Relaxed point defects in CaNi2Ge (P63/mmc)

Each is one defect in a periodic cell, named by the atoms that it adds and removes. Nearby atoms may have rearranged, and its site needn't be the most stable one. Unless it was free, the lattice is the bulk crystal's, which may come from another functional.

One Ni vacancy (Ca14Ge14Ni27), relaxed in r2SCAN:
55
Lattice="4.0546 0 -9.7839 2.0273 10.5343 0 8.1093 -7.0228 0" pbc="T T T"
Ge 10.136 -3.511 -9.77
Ge 4.052 0 -9.758
Ge 12.165 -0.002 -9.768
Ge 8.111 7.025 -9.778
Ni 8.109 -2.338 -9.424
Ni 12.165 -2.341 -9.41
Ni 6.086 1.172 -9.403
Ni 10.134 1.171 -9.408
Ni 8.112 4.679 -9.417
Ni 12.159 4.68 -9.413
Ni 6.082 8.192 -9.404
Ca 6.081 -1.17 -7.332
Ca 10.134 -1.171 -7.327
Ca 8.11 2.342 -7.329
Ca 12.162 2.34 -7.323
Ca 6.085 5.848 -7.332
Ca 10.138 5.856 -7.337
Ca 4.054 2.341 -7.188
Ni 8.094 -2.327 -5.266
Ni 8.13 4.689 -5.271
Ni 6.078 8.173 -5.272
Ni 10.149 -5.835 -5.242
Ni 6.063 1.172 -5.249
Ni 10.137 1.171 -5.238
Ni 4.064 4.663 -5.248
Ge 10.14 -3.499 -5.001
Ge 4.044 -0.003 -5
Ge 6.091 3.503 -5.003
Ge 6.082 -3.511 -4.884
Ge 8.113 -0.004 -4.835
Ge 10.131 3.511 -4.834
Ge 4.057 7.028 -4.835
Ni 8.134 -4.672 -4.523
Ni 6.061 -1.153 -4.518
Ni 10.151 -1.185 -4.506
Ni 8.089 2.337 -4.507
Ni 6.078 5.826 -4.519
Ni 4.061 9.384 -4.504
Ca 4.059 -2.323 -2.457
Ca 8.124 -2.357 -2.447
Ca 1.991 1.154 -2.43
Ca 6.112 1.152 -2.44
Ca 10.137 1.17 -2.428
Ca 4.054 4.716 -2.443
Ca 8.095 4.677 -2.449
Ni 2.025 -1.168 -0.361
Ni 6.084 -1.171 -0.364
Ni 4.054 2.341 -0.402
Ni 8.109 2.339 -0.356
Ni 2.029 5.851 -0.361
Ni 6.082 5.853 -0.371
Ni 8.109 -4.684 -0.304
Ge 4.055 0.005 -0.012
Ge 2.032 3.509 -0.004
Ge 6.078 3.509 -0.013
